Relaxed point defects in SnSe (Cmcm)

Each is one defect in a periodic cell, named by the atoms that it adds and removes. Nearby atoms may have rearranged, and its site needn't be the most stable one. Unless it was free, the lattice is the bulk crystal's, which may come from another functional.

One Se vacancy (Se23Sn24, charge +2), relaxed in r2SCAN+rVV10:
47
Lattice="0 -11.7871 0 -6.3731 -5.8936 8.4485 -6.3731 -5.8936 -8.4485" pbc="T T T"
Sn -5.764 -16.848 -7.388
Se -8.31 -15.673 -5.362
Se -4.205 -4.059 -5.35
Se -6.254 -9.819 -5.219
Sn -6.988 -7.211 -5.242
Sn -4.545 -13.17 -5.007
Sn -10.106 -16.276 -3.271
Se -8.715 -19.606 -3.06
Sn -5.919 -16.372 -3.114
Se -6.464 -13.672 -3.118
Sn -7.976 -10.544 -3.141
Sn -3.725 -10.39 -3.076
Se -4.37 -7.746 -3.145
Sn -10.915 -19.07 -1.333
Se -8.407 -15.772 -1.077
Se -6.249 -9.874 -1.054
Sn -2.666 -7.109 -1.057
Se -4.113 -4.008 -1.052
Sn -8.994 -13.09 -1.04
Sn -4.747 -13.085 -0.986
Se -10.583 -9.955 -0.992
Se -1.936 -9.78 -0.992
Sn -6.828 -7.193 -1.007
Se -2.283 -13.71 1.05
Sn -8.012 -10.43 1.049
Sn -3.716 -10.447 1.049
Sn -1.548 -4.573 1.048
Se -8.624 -19.503 1.051
Sn -10.089 -16.466 1.051
Sn -5.861 -16.366 1.053
Se -6.527 -13.691 1.053
Se -10.783 -13.627 1.051
Se -4.408 -7.766 1.05
Sn -8.991 -13.092 3.139
Sn -4.746 -13.083 3.089
Sn -6.828 -7.192 3.108
Sn -2.664 -7.109 3.15
Se -8.404 -15.773 3.176
Se -6.249 -9.872 3.151
Se -4.112 -4.006 3.151
Se -8.715 -19.605 5.166
Sn -5.919 -16.37 5.217
Se -6.459 -13.671 5.224
Sn -7.976 -10.544 5.241
Se -4.367 -7.738 5.241
Se -6.252 -9.822 7.313
Sn -6.983 -7.21 7.34

One interstitial Se atom (Se25Sn24, charge -2), relaxed in r2SCAN+rVV10:
49
Lattice="0 -11.7871 0 -6.3731 -5.8936 8.4485 -6.3731 -5.8936 -8.4485" pbc="T T T"
Sn -5.986 -16.333 -7.393
Se -6.515 -13.617 -7.352
Se -8.415 -15.731 -5.303
Sn -4.753 -13.053 -5.269
Se -6.313 -9.904 -5.322
Sn -6.966 -7.24 -5.313
Se -4.281 -3.971 -5.29
Se -8.678 -19.685 -3.163
Sn -10.132 -16.427 -3.171
Sn -5.962 -16.397 -3.166
Se -6.531 -13.624 -3.16
Sn -7.968 -10.53 -3.167
Sn -3.718 -10.307 -3.187
Se -4.527 -7.498 -3.154
Sn -9.032 -13.076 -1.068
Sn -4.741 -13.064 -1.066
Sn -11.143 -18.889 -1.037
Se -8.421 -15.728 -1.033
Se -6.308 -9.913 -1.015
Se -2.152 -9.574 -0.953
Sn -6.949 -7.249 -1.026
Sn -2.845 -7.01 -0.956
Se -4.274 -3.99 -1.041
Se -10.358 -9.782 -0.696
Se -10.932 -13.594 0.946
Se -2.22 -13.575 0.895
Se -6.498 -13.62 1.01
Sn -1.727 -4.501 1.001
Sn -10.197 -16.263 1.061
Sn -6.001 -16.336 1.051
Sn -8.114 -10.394 1.097
Sn -3.82 -10.389 1.058
Se -8.582 -19.455 1.237
Se -4.531 -7.713 1.154
Se -4.006 -3.942 2.83
Se -8.538 -15.383 3.043
Sn -4.763 -13.022 3.147
Sn -9.272 -12.838 3.066
Se -6.179 -10.315 3.208
Sn -2.651 -7.181 3.18
Sn -6.776 -7.446 3.325
Se -7.612 -17.336 5.197
Sn -5.134 -16.428 5.289
Se -6.351 -13.879 5.286
Sn -7.811 -11 5.291
Se -8.576 -8.421 5.281
Se -4.354 -7.862 5.285
Sn -6.799 -7.367 7.214
Se -6.18 -10.242 7.353

One interstitial Se atom (Se25Sn24, charge -1, atomic moments summing to 0.7 μB), relaxed in r2SCAN+rVV10:
49
Lattice="0 -11.7871 0 -6.3731 -5.8936 8.4485 -6.3731 -5.8936 -8.4485" pbc="T T T"
Sn -6.041 -16.377 -7.306
Se -6.492 -13.647 -7.324
Se -8.431 -15.72 -5.279
Sn -4.722 -13.064 -5.255
Se -6.288 -9.924 -5.302
Sn -6.971 -7.255 -5.272
Se -4.255 -4.001 -5.283
Se -8.72 -19.675 -3.171
Sn -5.963 -16.382 -3.17
Sn -10.198 -16.309 -3.169
Se -6.51 -13.632 -3.17
Sn -7.946 -10.541 -3.169
Sn -3.575 -10.368 -3.164
Se -4.508 -7.653 -3.171
Se -8.433 -15.716 -1.066
Sn -4.723 -13.065 -1.087
Sn -6.977 -7.253 -1.071
Se -4.262 -4.002 -1.053
Sn -11.161 -18.851 -0.952
Sn -9.029 -13.032 -1.037
Se -6.287 -9.92 -1.043
Sn -2.887 -7.003 -0.967
Se -2.089 -9.552 -0.926
Se -10.448 -9.968 -0.709
Sn -6.051 -16.378 0.97
Se -10.905 -13.637 0.956
Se -6.497 -13.645 0.986
Se -2.256 -13.591 0.972
Sn -3.765 -10.398 1.043
Sn -1.714 -4.513 1.039
Se -8.634 -19.495 1.135
Sn -10.146 -16.287 1.063
Sn -8.085 -10.411 1.067
Se -4.539 -7.749 1.161
Se -4.077 -4.08 2.812
Se -8.466 -15.461 3.034
Sn -4.794 -12.954 3.055
Sn -9.246 -12.906 3.079
Sn -2.655 -7.142 3.138
Se -6.224 -10.319 3.225
Sn -6.794 -7.468 3.304
Se -7.317 -17.332 5.288
Sn -5.131 -16.007 5.276
Se -6.429 -13.684 5.277
Sn -7.939 -10.902 5.28
Se -8.625 -8.307 5.289
Se -4.386 -7.729 5.275
Se -6.225 -10.324 7.333
Sn -6.777 -7.467 7.261

One interstitial Sn atom (Se24Sn25, charge +4), loosely relaxed in r2SCAN+rVV10:
49
Lattice="0 -11.7871 0 -6.3731 -5.8936 8.4485 -6.3731 -5.8936 -8.4485" pbc="T T T"
Sn -5.905 -16.366 -7.325
Se -6.465 -13.671 -7.332
Sn -4.688 -13.116 -5.286
Se -6.31 -9.884 -5.302
Sn -6.899 -7.144 -5.257
Se -8.397 -15.768 -5.22
Se -4.069 -3.995 -5.245
Se -8.647 -19.503 -3.165
Sn -10.151 -16.361 -3.166
Sn -5.925 -16.311 -3.167
Se -6.453 -13.622 -3.165
Sn -8.173 -10.41 -3.169
Sn -4.726 -10.167 -3.169
Se -4.313 -7.608 -3.17
Sn -11.21 -18.973 -1.098
Se -8.396 -15.768 -1.114
Sn -4.685 -13.115 -1.051
Sn -6.897 -7.146 -1.078
Se -4.067 -3.993 -1.092
Sn -8.928 -13.091 -1.027
Se -10.447 -9.88 -0.976
Se -6.307 -9.886 -1.035
Sn -2.638 -7.165 -1.004
Se -1.874 -9.787 -0.763
Sn -1.815 -4.553 0.917
Se -8.583 -19.548 1.035
Sn -10.177 -16.416 0.962
Sn -5.905 -16.363 0.99
Se -10.751 -13.69 1.036
Se -6.461 -13.667 0.998
Se -2.213 -13.651 1.082
Se -4.376 -7.797 1.078
Sn -3.805 -10.524 1.156
Sn -8.181 -10.449 1.192
Se -8.238 -15.673 2.87
Sn -6.702 -7.374 3.05
Sn -9.015 -13.052 3.111
Sn -2.553 -7.197 3.138
Se -4.073 -3.989 3.089
Sn -4.834 -13.08 3.21
Se -6.286 -10.018 3.215
Se -8.625 -19.451 5.28
Sn -8.287 -16.832 5.276
Sn -5.382 -16.575 5.281
Se -6.51 -13.84 5.282
Sn -8.026 -10.625 5.282
Se -4.384 -7.578 5.28
Se -6.287 -10.017 7.347
Sn -6.708 -7.373 7.51

One interstitial Sn atom (Se24Sn25, charge +2), loosely relaxed in r2SCAN+rVV10:
49
Lattice="0 -11.7871 0 -6.3731 -5.8936 8.4485 -6.3731 -5.8936 -8.4485" pbc="T T T"
Sn -5.919 -16.381 -7.379
Se -6.438 -13.674 -7.347
Se -8.348 -15.771 -5.27
Sn -4.684 -13.106 -5.305
Se -6.366 -9.939 -5.293
Sn -6.891 -7.184 -5.335
Se -4.119 -4.006 -5.3
Se -8.614 -19.529 -3.167
Sn -10.103 -16.37 -3.165
Sn -5.958 -16.272 -3.167
Se -6.429 -13.574 -3.163
Sn -2.554 -11.31 -3.165
Sn -8.301 -10.45 -3.17
Sn -4.839 -9.658 -3.167
Se -4.253 -7.196 -3.172
Sn -11.058 -18.987 -1.055
Se -8.348 -15.77 -1.064
Sn -8.959 -13.105 -1.046
Sn -4.678 -13.106 -1.029
Se -10.461 -9.907 -0.998
Se -6.369 -9.943 -1.043
Se -1.872 -9.748 -0.99
Sn -6.893 -7.189 -1.002
Se -4.114 -4.009 -1.039
Sn -2.534 -7.132 -0.93
Sn -1.855 -4.487 0.897
Sn -5.915 -16.384 1.044
Se -6.434 -13.678 1.014
Se -2.206 -13.603 1.014
Se -4.37 -7.799 1.049
Se -8.581 -19.498 1.098
Sn -10.089 -16.369 1.063
Se -10.742 -13.689 1.066
Sn -3.716 -10.477 1.054
Sn -8.228 -10.383 1.22
Sn -8.9 -13.031 3.036
Se -8.239 -15.647 3.101
Se -6.183 -10.023 3.098
Se -4.085 -4.016 3.109
Sn -4.68 -13.094 3.166
Sn -6.753 -7.371 3.236
Sn -2.585 -7.213 3.153
Sn -5.74 -16.356 5.281
Se -6.396 -13.71 5.28
Sn -7.767 -10.798 5.283
Se -8.526 -8.245 5.278
Se -4.349 -7.793 5.281
Sn -6.753 -7.375 7.318
Se -6.182 -10.026 7.461

Sn in place of one Se atom (Se23Sn25, charge -2), loosely relaxed in r2SCAN+rVV10:
48
Lattice="0 -11.7871 0 -6.3731 -5.8936 8.4485 -6.3731 -5.8936 -8.4485" pbc="T T T"
Sn -5.759 -16.471 -7.396
Sn -6.652 -13.753 -7.396
Se -8.376 -15.757 -5.257
Sn -4.859 -12.937 -5.252
Se -6.288 -10.001 -5.336
Sn -6.734 -7.25 -5.298
Se -4.088 -3.912 -5.259
Se -8.575 -19.571 -3.213
Sn -5.829 -16.396 -3.224
Sn -8.058 -10.469 -3.181
Sn -3.77 -10.498 -3.233
Se -4.412 -7.763 -3.233
Sn -10.128 -16.41 -3.114
Se -6.497 -13.699 -3.125
Sn -11.231 -18.833 -1.097
Sn -9.034 -13.086 -1.083
Sn -4.721 -13.071 -1.067
Se -6.261 -9.934 -1.084
Se -2.007 -9.864 -1.097
Se -10.461 -9.812 -1.09
Sn -6.867 -7.239 -1.062
Se -4.141 -3.967 -1.07
Se -8.37 -15.763 -1.035
Sn -2.546 -7.201 -0.947
Sn -10.124 -16.407 1.049
Sn -8.008 -10.477 1.05
Se -4.427 -7.778 1.049
Sn -1.725 -4.559 1.049
Se -8.603 -19.589 1.053
Sn -5.882 -16.354 1.051
Se -10.762 -13.75 1.051
Se -6.465 -13.66 1.051
Se -2.187 -13.637 1.052
Sn -3.688 -10.461 1.051
Sn -2.55 -7.202 3.047
Se -8.374 -15.765 3.133
Sn -9.029 -13.088 3.178
Sn -4.72 -13.072 3.165
Se -6.257 -9.933 3.177
Sn -6.868 -7.238 3.163
Se -4.143 -3.967 3.171
Se -6.499 -13.698 5.227
Se -8.575 -19.575 5.317
Sn -5.833 -16.394 5.328
Sn -8.05 -10.47 5.278
Se -4.413 -7.779 5.335
Se -6.287 -10 7.436
Sn -6.738 -7.25 7.398

Sn in place of one Se atom (Se23Sn25, charge -1, atomic moments summing to 0.6 μB), relaxed in r2SCAN+rVV10:
48
Lattice="0 -11.7871 0 -6.3731 -5.8936 8.4485 -6.3731 -5.8936 -8.4485" pbc="T T T"
Sn -5.701 -16.396 -7.392
Sn -6.692 -13.66 -7.403
Se -6.28 -9.94 -5.351
Se -8.357 -15.735 -5.276
Sn -6.764 -7.225 -5.297
Sn -4.843 -13.07 -5.216
Se -4.059 -3.968 -5.236
Se -8.579 -19.546 -3.228
Sn -5.856 -16.389 -3.194
Sn -8.029 -10.453 -3.191
Sn -3.761 -10.502 -3.201
Se -4.406 -7.81 -3.235
Sn -10.128 -16.405 -3.146
Se -6.51 -13.705 -3.114
Sn -11.209 -18.963 -1.133
Sn -9.001 -13.119 -1.077
Sn -4.715 -13.097 -1.055
Se -10.433 -9.868 -1.112
Se -6.244 -9.89 -1.095
Se -1.986 -9.839 -1.075
Sn -6.882 -7.212 -1.054
Se -4.139 -3.989 -1.062
Se -8.38 -15.806 -1.041
Sn -2.617 -7.167 -0.982
Sn -10.17 -16.409 1.046
Se -4.435 -7.812 1.049
Se -8.613 -19.597 1.052
Sn -5.909 -16.342 1.052
Se -10.729 -13.727 1.051
Se -6.479 -13.659 1.052
Se -2.211 -13.596 1.052
Sn -7.949 -10.481 1.051
Sn -3.674 -10.486 1.051
Sn -1.746 -4.515 1.051
Se -8.384 -15.809 3.137
Sn -2.613 -7.172 3.076
Sn -8.995 -13.122 3.174
Sn -4.714 -13.098 3.157
Se -6.239 -9.889 3.189
Sn -6.882 -7.212 3.156
Se -4.141 -3.989 3.163
Se -6.509 -13.704 5.218
Se -8.58 -19.554 5.33
Sn -5.857 -16.388 5.3
Sn -8.02 -10.458 5.291
Se -4.405 -7.816 5.336
Sn -6.766 -7.226 7.394
Se -6.28 -9.94 7.451
